Relaxed structures from a DFT study of F on O's site in amorphous In-Ga-Zn oxide (In:Ga:Zn = 1:3:2)

They can include metastable forms and reference structures, such as a clean host or a free molecule. Learned potentials proposed many of the starting structures, and made any amorphous part.

A periodic cell (FGa36In12O95Zn24, charge +1), relaxed in r2SCAN:
168
Lattice="12.7676 0 0 0 12.7676 0 0 0 12.7676" pbc="T T T"
In 2.985 2.382 0.037
Ga 2.448 5.867 0.029
O 8.792 6.339 0.188
O 11.34 0.28 0.412
O 3.575 4.421 0.374
Ga 8.893 3.974 0.521
Ga 7.225 7.365 0.46
In 12.38 4.338 0.633
O 5.674 6.319 0.572
O 4.279 9.055 0.733
O 7.216 9.354 0.798
O 0.468 8.467 0.949
Zn 9.444 0.294 0.997
Ga 2.367 9.14 1.079
Ga 11.734 9.497 1.083
Ga 8.829 10.204 1.086
O 6.516 0.91 1.155
Ga 12.53 1.352 1.294
O 8.988 2.135 1.316
O 11.58 6.312 1.273
O 10.02 8.805 1.276
O 6.756 3.894 1.426
O 2.522 7.248 1.446
Zn 2.438 12.268 1.595
Ga 5.428 12.341 1.643
O 1.242 5.166 1.703
Zn 4.387 7.013 1.934
Ga 0.549 6.918 2.027
Zn 5.632 9.566 1.955
Ga 7.298 2.26 2.056
O 2.622 2.57 2.143
O 11.921 2.883 2.149
In 9.622 6.672 2.213
O 9.43 4.523 2.311
O 0.839 0.371 2.407
O 7.51 7.05 2.41
O 2.249 10.483 2.365
O 8.995 11.479 2.446
Ga 2.715 4.326 2.554
O 4.016 0.117 2.679
Zn 6.339 5.264 2.675
O 11.843 10.265 2.753
O 4.26 5.299 3.049
O 5.888 11.156 3.017
Ga 10.553 3.414 3.265
O 5.24 8.227 3.316
In 0.737 11.301 3.609
Zn 2.085 1.538 3.699
O 0.226 7.567 3.761
Zn 10.382 11.353 3.802
O 7.08 2.044 3.874
Zn 11.346 8.591 3.913
Zn 7.59 11.035 3.937
Ga 6.875 7.634 4.134
O 1.898 4.699 4.238
O 9.989 7.208 4.174
O 10.111 1.904 4.271
Ga 4.207 11.964 4.293
O 6.672 5.795 4.537
O 11.431 4.404 4.614
O 7.8 9.184 4.571
O 11.914 12.2 4.724
O 2.304 12.431 4.717
Zn 5.388 1.86 4.833
Zn 3.486 5.795 4.757
O 2.938 7.642 4.782
Ga 8.46 1.408 4.898
Ga 4.372 8.731 4.896
Ga 0.433 3.998 4.995
O 8.631 12.286 5.019
O 3.54 2.35 5.077
O 0.704 2.141 5.181
Ga 1.245 8.137 5.185
O 10.66 9.893 5.185
O 3.831 10.4 5.246
Zn 10.056 5.693 5.437
O 0.978 9.985 5.435
O 5.431 12.766 5.452
In 11.621 1.236 5.649
O 5.728 7.988 5.86
O 8.716 4.352 6.011
Ga 6.951 4.802 6.037
In 9.176 8.781 6.076
O 5.776 3.325 6.313
Ga 2.326 11.114 6.288
Zn 2.309 1.194 6.419
Ga 3.869 3.471 6.56
O 3.454 5.278 6.641
In 11.907 10.954 6.556
O 8.391 1.588 6.745
O 0.528 4.621 6.796
O 9.824 7.042 6.891
O 1.046 7.44 6.884
Ga 8.759 12.227 6.906
O 0.791 12.149 7.247
O 3.295 12.423 7.209
O 10.58 12.598 7.179
Ga 5.173 12.351 7.325
O 11.299 2.365 7.367
Ga 1.838 5.848 7.363
Zn 9.315 3.271 7.526
O 8.847 10.323 7.523
O 6.434 5.724 7.592
Ga 5.764 7.444 7.575
Zn 6.72 2.035 7.663
O 7.131 12.174 7.741
O 2.855 2.583 7.79
Ga 12.09 3.893 7.892
O 5.232 10.519 7.933
O 11.724 9.514 8.009
O 2.318 10.05 8.162
Zn 0.706 8.777 8.308
O 10.537 4.681 8.448
Ga 7.068 10.392 8.399
O 5.314 1.105 8.459
O 4.217 7.676 8.549
O 7.027 8.472 8.474
Zn 10.878 0.927 8.85
O 7.57 3.342 8.906
In 10.136 6.755 8.877
Ga 3.991 9.509 8.854
Ga 1.629 11.786 8.873
Zn 10.233 10.067 9.088
O 1.837 5.756 9.173
Ga 6.889 5.039 9.282
In 3.74 1.784 9.562
F 12.685 3.64 9.713
Zn 3.737 6.103 9.772
O 8.254 6.147 9.803
O 9.93 2.317 9.918
O 10.139 11.9 9.947
O 2.918 12.597 9.894
O 9.563 8.484 9.981
O 12.462 0.902 10.077
Ga 7.801 7.956 10.092
O 0.473 11.09 10.141
O 0.712 8.184 10.178
O 7.425 10.599 10.246
O 5.348 5.06 10.268
Zn 10.621 4.09 10.399
Ga 0.601 6.372 10.432
Ga 8.206 2.469 10.471
O 11.459 6.198 10.461
O 4.421 9.817 10.631
Ga 0.657 2.189 10.834
O 2.354 2.707 10.763
Ga 8.512 11.95 10.828
O 7.606 0.782 10.863
Ga 0.606 9.621 11.271
In 11.749 12.125 11.34
O 3.192 6.868 11.448
O 6.608 8.053 11.473
O 4.875 2.315 11.62
In 3.449 11.478 11.569
O 7.75 3.689 11.777
Zn 4.545 8.114 11.793
Zn 6.283 10.109 11.767
Zn 6.058 0.872 12.001
O 0.848 5.423 11.953
Zn 10.569 6.41 12.183
O 11.826 10.187 12.158
O 10.534 4.247 12.318
In 5.612 4.356 12.3
O 2.052 10.098 12.273
O 8.93 11.564 12.579
O 5.37 11.737 12.59
O 2.759 0.308 12.719
O 0.507 2.443 12.673

A periodic cell (FGa36In12O95Zn24, charge +1), relaxed in HSE06:
168
Lattice="12.7676 0 0 0 12.7676 0 0 0 12.7676" pbc="T T T"
In 3.003 2.378 0.03
Ga 2.442 5.875 0.019
O 8.815 6.42 0.172
O 11.349 0.287 0.405
O 3.558 4.424 0.364
Ga 8.96 3.884 0.513
Ga 7.227 7.372 0.454
In 12.391 4.346 0.627
O 5.689 6.313 0.573
O 4.277 9.036 0.758
O 7.225 9.351 0.8
Zn 9.458 0.266 1.015
O 0.466 8.474 0.959
Ga 2.362 9.143 1.087
Ga 11.747 9.516 1.094
Ga 8.835 10.195 1.087
O 6.538 0.875 1.17
Ga 12.534 1.361 1.285
O 8.975 2.108 1.328
O 11.583 6.306 1.266
O 10.043 8.825 1.296
O 6.676 3.856 1.448
O 2.509 7.248 1.435
Zn 2.436 12.293 1.607
O 1.238 5.172 1.693
Ga 5.437 12.325 1.651
Zn 4.381 7.025 1.92
Ga 0.544 6.921 2.023
Zn 5.648 9.55 1.962
Ga 7.277 2.253 2.059
O 2.634 2.571 2.128
O 11.902 2.889 2.124
In 9.614 6.66 2.188
O 9.429 4.506 2.276
O 0.831 0.385 2.411
O 7.51 7.042 2.41
O 2.228 10.498 2.353
Ga 2.718 4.33 2.525
O 9.008 11.464 2.45
O 4.027 0.099 2.683
Zn 6.326 5.267 2.669
O 11.861 10.276 2.763
O 4.242 5.314 3.037
O 5.901 11.145 3.015
Ga 10.556 3.418 3.26
O 5.247 8.221 3.327
In 0.741 11.313 3.614
Zn 2.072 1.563 3.699
O 0.233 7.571 3.758
Zn 10.398 11.338 3.806
O 7.081 2.035 3.876
Zn 11.339 8.579 3.908
Zn 7.6 11.02 3.937
O 9.994 7.186 4.138
Ga 6.881 7.624 4.134
O 1.886 4.679 4.211
O 10.106 1.917 4.276
Ga 4.198 11.966 4.302
O 6.676 5.792 4.541
O 11.425 4.406 4.602
O 7.81 9.165 4.588
Zn 3.444 5.799 4.739
O 11.92 12.207 4.734
O 2.303 12.434 4.721
Zn 5.387 1.861 4.84
O 2.938 7.653 4.792
Ga 8.458 1.405 4.899
Ga 4.378 8.73 4.899
Ga 0.423 4.002 4.986
O 8.629 12.288 5.021
O 3.533 2.345 5.083
O 0.681 2.15 5.168
Ga 1.245 8.147 5.181
O 10.672 9.885 5.192
O 3.826 10.397 5.237
Zn 10.043 5.705 5.436
O 0.983 9.991 5.43
O 5.416 0.002 5.458
In 11.613 1.243 5.638
O 5.727 7.991 5.866
O 8.702 4.375 6.043
Ga 6.938 4.81 6.045
In 9.184 8.801 6.088
O 5.763 3.332 6.316
Ga 2.327 11.109 6.288
Zn 2.327 1.178 6.415
Ga 3.857 3.47 6.557
O 3.424 5.266 6.625
In 11.912 10.97 6.554
O 8.381 1.591 6.741
O 0.519 4.623 6.786
O 9.839 7.071 6.889
O 1.041 7.443 6.875
Ga 8.758 12.231 6.903
O 3.3 12.404 7.212
O 10.576 12.601 7.175
O 0.805 12.133 7.254
Ga 5.176 12.343 7.328
O 11.306 2.36 7.355
Ga 1.823 5.85 7.358
Zn 9.31 3.267 7.537
O 8.847 10.329 7.522
O 6.412 5.728 7.599
Ga 5.769 7.457 7.579
Zn 6.708 2.045 7.667
O 7.132 12.169 7.731
O 2.866 2.566 7.789
Ga 12.089 3.886 7.879
O 5.24 10.518 7.944
O 11.74 9.554 8.01
O 2.328 10.039 8.17
Zn 0.703 8.776 8.306
O 10.548 4.688 8.43
Ga 7.073 10.398 8.405
O 5.311 1.095 8.462
O 7.03 8.48 8.48
O 4.234 7.683 8.564
Zn 10.883 0.929 8.852
O 7.539 3.344 8.926
In 10.112 6.741 8.869
Ga 4.001 9.512 8.864
Ga 1.644 11.762 8.873
Zn 10.233 10.063 9.086
O 1.827 5.771 9.165
Ga 6.868 5.042 9.284
In 3.732 1.756 9.55
F 12.693 3.624 9.694
Zn 3.736 6.106 9.778
O 8.238 6.148 9.789
O 9.906 2.343 9.874
O 2.93 12.578 9.893
O 9.557 8.471 9.96
O 10.147 11.899 9.963
O 12.443 0.913 10.104
Ga 7.797 7.954 10.094
O 0.689 8.19 10.183
O 7.433 10.614 10.245
O 0.493 11.104 10.16
O 5.35 5.057 10.295
Zn 10.631 4.095 10.383
O 11.45 6.195 10.442
Ga 0.59 6.379 10.425
Ga 8.198 2.472 10.473
O 4.421 9.831 10.638
Ga 0.661 2.186 10.84
O 2.365 2.67 10.76
Ga 8.522 11.954 10.839
O 7.619 0.785 10.88
Ga 0.615 9.629 11.274
In 11.755 12.124 11.342
O 3.193 6.873 11.447
O 6.607 8.067 11.471
O 4.885 2.319 11.646
In 3.444 11.482 11.579
O 7.775 3.669 11.813
Zn 4.534 8.13 11.797
Zn 6.285 10.119 11.759
O 0.842 5.439 11.947
Zn 6.069 0.873 12.023
Zn 10.581 6.423 12.177
O 11.85 10.204 12.172
O 10.557 4.237 12.308
In 5.611 4.352 12.322
O 2.07 10.081 12.267
O 8.932 11.553 12.583
O 5.356 11.733 12.6
O 2.758 0.31 12.718
O 0.507 2.453 12.67

A periodic cell (FGa36In12O95Zn24, charge -1), relaxed in r2SCAN:
168
Lattice="12.7676 0 0 0 12.7676 0 0 0 12.7676" pbc="T T T"
O 3.539 4.409 0.315
O 8.742 6.285 0.256
O 11.336 0.305 0.394
Ga 7.213 7.361 0.489
Ga 8.844 3.967 0.567
In 12.379 4.354 0.582
O 5.681 6.298 0.646
O 4.277 9.06 0.748
O 7.216 9.35 0.805
O 0.442 8.487 0.939
Zn 9.457 0.301 0.988
O 6.426 0.969 1.139
Ga 2.356 9.152 1.072
Ga 11.719 9.532 1.074
Ga 8.823 10.208 1.099
Ga 12.544 1.407 1.217
O 11.557 6.306 1.32
O 10.016 8.809 1.257
O 8.96 2.112 1.352
O 2.496 7.264 1.41
O 6.753 3.895 1.45
Zn 2.424 12.287 1.579
Ga 5.409 12.351 1.633
O 1.229 5.187 1.668
Ga 0.529 6.93 2.007
Zn 4.341 7.029 1.955
Zn 5.635 9.586 1.953
Ga 7.272 2.251 2.076
O 2.536 2.579 2.086
O 11.932 2.903 2.129
In 9.616 6.639 2.272
O 0.813 0.386 2.359
O 9.403 4.501 2.371
O 7.533 7.077 2.445
O 2.228 10.498 2.353
O 8.99 11.469 2.467
Ga 2.65 4.319 2.556
O 4 0.107 2.683
Zn 6.291 5.29 2.66
O 11.825 10.283 2.755
O 4.201 5.289 3.04
O 5.907 11.176 3.002
Ga 10.585 3.414 3.277
O 5.278 8.24 3.305
In 0.724 11.333 3.597
Zn 2.054 1.56 3.669
O 0.215 7.584 3.741
Zn 10.371 11.371 3.83
O 7.086 2.019 3.89
Zn 11.343 8.609 3.915
Zn 7.584 11.032 3.961
O 1.827 4.689 4.245
O 10.002 7.218 4.214
Ga 6.884 7.634 4.159
O 10.139 1.902 4.289
Ga 4.179 11.978 4.306
O 6.648 5.79 4.535
O 2.95 7.66 4.537
O 11.431 4.412 4.632
O 7.789 9.188 4.628
O 11.912 12.217 4.735
O 2.291 12.442 4.705
Zn 5.396 1.851 4.848
Zn 3.412 5.794 4.759
Ga 8.484 1.421 4.913
Ga 4.372 8.723 4.867
O 3.55 2.359 5.029
O 8.639 12.29 5.031
Ga 0.407 3.988 5.119
Ga 1.302 8.158 5.111
O 0.713 2.122 5.183
O 10.653 9.895 5.2
O 3.824 10.389 5.233
O 0.983 9.995 5.401
O 5.444 12.75 5.441
Zn 10.078 5.681 5.483
In 11.632 1.246 5.705
O 5.69 7.963 5.867
O 8.707 4.32 5.976
Ga 6.953 4.795 6.034
In 9.191 8.762 6.118
O 5.778 3.316 6.315
Ga 2.328 11.087 6.311
Zn 2.29 1.182 6.392
Ga 3.862 3.47 6.53
O 3.417 5.262 6.621
In 11.922 10.96 6.555
O 8.422 1.593 6.758
O 1.332 7.499 6.808
O 0.494 4.538 6.91
O 9.687 6.983 6.928
Ga 8.773 12.228 6.92
O 0.808 12.155 7.24
O 3.314 12.424 7.162
O 10.59 12.589 7.191
Ga 5.182 12.359 7.326
O 11.344 2.373 7.414
Ga 1.774 5.808 7.4
Zn 9.423 3.293 7.478
O 8.856 10.328 7.538
O 6.439 5.711 7.597
Ga 5.775 7.437 7.59
Zn 6.753 2.043 7.689
O 2.855 2.558 7.744
O 7.14 12.18 7.746
O 5.245 10.525 7.935
O 11.749 9.541 8.005
O 2.318 10.057 8.151
Ga 12.263 3.757 8.296
Zn 0.662 8.647 8.292
O 5.308 1.124 8.436
F 12.352 6.643 8.438
Ga 7.08 10.393 8.409
O 10.538 4.56 8.533
O 7.038 8.474 8.48
O 4.248 7.687 8.576
Ga 3.987 9.516 8.846
Zn 10.914 0.938 8.863
O 7.61 3.324 8.93
In 10.227 6.653 8.895
Ga 1.619 11.791 8.883
Zn 10.26 10.049 9.113
O 1.908 5.72 9.209
Ga 6.915 5.017 9.29
In 3.708 1.785 9.542
Zn 3.748 6.087 9.776
O 8.262 6.124 9.819
O 2.979 12.557 9.849
O 9.602 8.441 9.948
O 12.549 0.922 10.007
O 10.164 11.881 9.973
O 9.971 2.205 10.093
Ga 7.842 7.923 10.079
O 0.745 8.188 10.223
O 7.453 10.608 10.249
O 0.492 11.096 10.153
O 5.368 5.049 10.269
Ga 0.478 6.36 10.312
Ga 8.229 2.462 10.505
Ga 0.46 2.572 10.507
Zn 10.745 3.988 10.48
O 11.363 6.094 10.645
O 4.444 9.832 10.622
O 2.267 2.722 10.653
Ga 8.534 11.97 10.836
O 7.576 0.774 10.862
Ga 0.598 9.627 11.283
In 11.825 12.217 11.311
O 3.288 6.869 11.464
O 6.647 8.045 11.48
O 4.801 2.306 11.56
In 3.46 11.485 11.56
O 7.702 3.653 11.814
Zn 4.573 8.16 11.787
Zn 6.322 10.117 11.764
O 0.845 5.455 11.89
Zn 6.01 0.895 11.976
O 11.841 10.263 12.171
In 5.573 4.333 12.296
Zn 10.492 6.384 12.267
O 2.06 10.112 12.271
O 10.482 4.186 12.402
O 0.464 2.494 12.546
O 8.879 11.579 12.605
O 5.38 11.728 12.589
O 2.797 0.316 12.713
In 2.819 2.411 12.688
Ga 2.434 5.884 12.74

A periodic cell (FGa36In12O95Zn24, charge -1), relaxed in HSE06:
168
Lattice="12.7676 0 0 0 12.7676 0 0 0 12.7676" pbc="T T T"
O 8.761 6.339 0.247
O 3.528 4.407 0.303
O 11.348 0.311 0.384
Ga 7.217 7.364 0.48
Ga 8.888 3.901 0.561
In 12.388 4.356 0.577
O 5.691 6.295 0.641
O 4.275 9.036 0.774
O 7.229 9.343 0.801
O 0.441 8.491 0.948
Zn 9.476 0.282 1.001
Ga 2.352 9.151 1.081
Ga 11.732 9.546 1.084
Ga 8.831 10.203 1.095
O 6.426 0.952 1.151
Ga 12.55 1.413 1.209
O 11.559 6.3 1.315
O 10.037 8.827 1.263
O 8.943 2.092 1.354
O 2.483 7.26 1.403
O 6.703 3.873 1.459
Zn 2.423 12.309 1.593
Ga 5.418 12.334 1.642
O 1.224 5.188 1.661
Zn 4.336 7.038 1.941
Ga 0.526 6.93 2.004
Zn 5.655 9.567 1.955
Ga 7.253 2.249 2.075
O 2.546 2.579 2.078
O 11.918 2.904 2.109
O 9.403 4.485 2.346
In 9.607 6.623 2.251
O 2.204 10.508 2.344
O 0.806 0.396 2.365
O 7.531 7.067 2.444
Ga 2.65 4.321 2.536
O 9.011 11.458 2.465
O 4.011 0.08 2.69
Zn 6.282 5.293 2.653
O 11.842 10.289 2.765
O 4.186 5.299 3.027
O 5.935 11.162 2.987
Ga 10.59 3.417 3.274
O 5.284 8.234 3.315
In 0.728 11.341 3.604
Zn 2.036 1.583 3.673
O 0.225 7.587 3.739
Zn 10.39 11.355 3.833
O 7.087 2.013 3.888
Zn 11.342 8.596 3.913
Zn 7.601 11.017 3.954
O 1.816 4.671 4.226
O 10.008 7.2 4.177
Ga 6.888 7.626 4.156
O 10.134 1.912 4.293
Ga 4.16 11.988 4.325
O 6.644 5.791 4.539
O 11.428 4.412 4.624
O 2.954 7.67 4.558
O 7.803 9.17 4.635
Zn 3.38 5.795 4.743
O 11.919 12.222 4.747
O 2.284 12.447 4.711
Ga 8.481 1.415 4.908
Zn 5.395 1.855 4.853
Ga 4.381 8.725 4.87
O 3.543 2.353 5.038
O 8.639 12.291 5.029
Ga 0.4 3.991 5.116
Ga 1.303 8.165 5.11
O 0.692 2.129 5.179
O 10.667 9.886 5.209
O 3.82 10.388 5.226
O 0.989 10 5.4
O 5.429 12.756 5.446
Zn 10.066 5.695 5.476
In 11.621 1.252 5.697
O 5.694 7.975 5.873
O 8.694 4.343 5.993
Ga 6.939 4.804 6.04
In 9.196 8.781 6.125
O 5.766 3.325 6.316
Ga 2.328 11.077 6.316
Zn 2.301 1.169 6.394
Ga 3.851 3.467 6.531
O 3.39 5.249 6.607
In 11.927 10.975 6.555
O 8.411 1.597 6.748
O 1.317 7.495 6.801
O 0.489 4.537 6.907
O 9.704 7.013 6.921
Ga 8.773 12.232 6.913
O 0.822 12.139 7.25
O 3.319 12.407 7.162
O 10.586 12.595 7.187
Ga 5.184 12.355 7.329
O 11.342 2.372 7.403
Ga 1.762 5.81 7.397
Zn 9.421 3.294 7.472
O 8.855 10.334 7.534
O 6.421 5.716 7.601
Ga 5.78 7.45 7.591
Zn 6.743 2.053 7.69
O 2.869 2.542 7.749
O 7.142 12.177 7.734
O 5.253 10.528 7.946
O 11.763 9.583 8.012
O 2.332 10.049 8.158
Ga 12.255 3.755 8.286
Zn 0.65 8.642 8.293
O 5.307 1.116 8.437
F 12.335 6.661 8.432
Ga 7.085 10.401 8.413
O 10.541 4.568 8.516
O 7.038 8.483 8.484
O 4.262 7.695 8.585
Zn 10.916 0.947 8.865
O 7.58 3.326 8.946
In 10.213 6.646 8.885
Ga 3.999 9.52 8.856
Ga 1.637 11.768 8.884
Zn 10.257 10.048 9.111
O 1.896 5.731 9.203
Ga 6.897 5.021 9.291
In 3.708 1.763 9.541
Zn 3.744 6.094 9.78
O 8.249 6.127 9.8
O 9.596 8.431 9.93
O 2.991 12.541 9.851
O 12.529 0.927 10.028
O 10.168 11.88 9.99
O 9.949 2.228 10.062
Ga 7.84 7.921 10.077
O 0.724 8.19 10.23
O 7.46 10.623 10.246
O 0.518 11.108 10.175
O 5.369 5.049 10.289
Ga 0.469 6.363 10.311
Ga 8.216 2.465 10.506
Ga 0.469 2.564 10.51
Zn 10.744 3.996 10.468
O 11.356 6.088 10.63
O 4.445 9.841 10.632
O 2.274 2.689 10.653
Ga 8.54 11.977 10.845
O 7.582 0.777 10.875
Ga 0.611 9.631 11.289
In 11.83 12.211 11.311
O 3.287 6.869 11.466
O 6.649 8.056 11.476
O 4.805 2.307 11.569
In 3.455 11.488 11.57
O 7.717 3.642 11.838
Zn 4.563 8.167 11.795
Zn 6.322 10.122 11.753
O 0.837 5.465 11.889
Zn 6.014 0.895 11.993
O 11.869 10.277 12.185
In 5.571 4.332 12.309
Zn 10.51 6.392 12.266
O 2.082 10.093 12.268
O 10.499 4.181 12.398
O 0.471 2.501 12.546
O 8.879 11.574 12.608
O 5.368 11.72 12.599
O 2.799 0.316 12.716
In 2.83 2.406 12.683
Ga 2.428 5.885 12.734
